Relaxed crystal structures

Sr2Cu2O5 (Pbam), relaxed in HSE06:
{"group": "Pbam", "cell": {"a": 5.528, "b": 10.972, "c": 3.662}, "sites": [["Sr", "4g", 0.2151, 0.1375, 0], ["Cu", "4h", 0.2406, 0.3857, 0.5], ["O", "2b", 0, 0, 0.5], ["O", "4g", 0.2082, 0.4073, 0], ["O", "4h", 0.0019, 0.7224, 0.5]]}

Sr3TiTaO7 (I4mm), relaxed in r2SCAN:
{"group": "I4mm", "cell": {"a": 3.97, "c": 20.617}, "sites": [["Sr", "2a", 0, 0, 0], ["Sr", "2a", 0, 0, 0.1724], ["Sr", "2a", 0, 0, 0.3713], ["Ti", "2a", 0, 0, 0.583], ["Ta", "2a", 0, 0, 0.7791], ["O", "2a", 0, 0, 0.4867], ["O", "2a", 0, 0, 0.684], ["O", "2a", 0, 0, 0.8776], ["O", "4b", 0, 0.5, 0.0865], ["O", "4b", 0, 0.5, 0.2807]]}
